Relaxed structures from a DFT study of anatase TiO2 with 1 Sn for Ti in 8 formula units; (101) film at +2% biaxial strain

They can include metastable forms, forms that only their symmetry keeps from distorting, and reference structures, such as a clean host or a free molecule. Many lattices were held, and may come from another functional. Learned potentials proposed many of the starting structures, and made any amorphous part.

A crystal, started in the anatase structure (SnTi7O16), relaxed in PBEsol while clamped as a (101) film:
{"group": "Cm", "cell": {"a": 7.478, "b": 7.726, "c": 9.894, "beta": 91.54}, "sites": [["O", "2a", 0.0009, 0, 0.712], ["O", "2a", 0.0009, 0.5, 0.7129], ["O", "2a", 0.0046, 0, 0.2892], ["O", "2a", 0.0051, 0.5, 0.2931], ["O", "2a", 0.237, 0.5, 0.5548], ["O", "2a", 0.2454, 0, 0.9577], ["O", "2a", 0.2462, 0.5, 0.958], ["O", "2a", 0.2564, 0, 0.5545], ["O", "4b", 0.2522, 0.2498, 0.2015], ["O", "4b", 0.2529, 0.25, 0.8003], ["O", "4b", 0.4945, 0.2424, 0.4465], ["O", "4b", 0.4979, 0.249, 0.0431], ["Sn", "2a", 0.4947, 0.5, 0.499], ["Ti", "2a", 0.248, 0.5, 0.7607], ["Ti", "2a", 0.2558, 0, 0.7603], ["Ti", "2a", 0.4951, 0, 0.4948], ["Ti", "4b", 0.0043, 0.2524, 0.2467], ["Ti", "4b", 0.2466, 0.2498, 0.997]]}

A crystal, started in the anatase structure (SnTi7O16), relaxed in r2SCAN+rVV10 while clamped as a (101) film:
{"group": "Cm", "cell": {"a": 7.492, "b": 7.736, "c": 9.841, "beta": 91.56}, "sites": [["O", "2a", 0.0008, 0, 0.7123], ["O", "2a", 0.0009, 0.5, 0.7129], ["O", "2a", 0.0045, 0, 0.2887], ["O", "2a", 0.005, 0.5, 0.2927], ["O", "2a", 0.2378, 0.5, 0.553], ["O", "2a", 0.2457, 0, 0.9581], ["O", "2a", 0.2465, 0.5, 0.9583], ["O", "2a", 0.2554, 0, 0.5527], ["O", "4b", 0.2523, 0.2499, 0.2027], ["O", "4b", 0.2526, 0.25, 0.7993], ["O", "4b", 0.4947, 0.2431, 0.4481], ["O", "4b", 0.4979, 0.2489, 0.0426], ["Sn", "2a", 0.4945, 0.5, 0.499], ["Ti", "2a", 0.2485, 0.5, 0.76], ["Ti", "2a", 0.2559, 0, 0.7595], ["Ti", "2a", 0.495, 0, 0.4952], ["Ti", "4b", 0.0043, 0.2522, 0.2473], ["Ti", "4b", 0.2464, 0.2498, 0.9973]]}

A crystal, started in the anatase structure (SnTi7O16), relaxed in LDA while clamped as a (101) film:
{"group": "Cm", "cell": {"a": 7.428, "b": 7.667, "c": 9.799, "beta": 91.66}, "sites": [["O", "2a", 0.0009, 0, 0.7127], ["O", "2a", 0.001, 0.5, 0.7119], ["O", "2a", 0.0052, 0, 0.2886], ["O", "2a", 0.0058, 0.5, 0.2927], ["O", "2a", 0.2372, 0.5, 0.5547], ["O", "2a", 0.2453, 0, 0.9583], ["O", "2a", 0.2457, 0.5, 0.9586], ["O", "2a", 0.2555, 0, 0.5543], ["O", "4b", 0.2525, 0.2498, 0.2017], ["O", "4b", 0.2531, 0.25, 0.7997], ["O", "4b", 0.494, 0.2423, 0.447], ["O", "4b", 0.4978, 0.2491, 0.0428], ["Sn", "2a", 0.4941, 0.5, 0.4989], ["Ti", "2a", 0.2488, 0.5, 0.7607], ["Ti", "2a", 0.256, 0, 0.7602], ["Ti", "2a", 0.4946, 0, 0.4957], ["Ti", "4b", 0.0049, 0.2527, 0.2466], ["Ti", "4b", 0.2461, 0.2498, 0.9972]]}
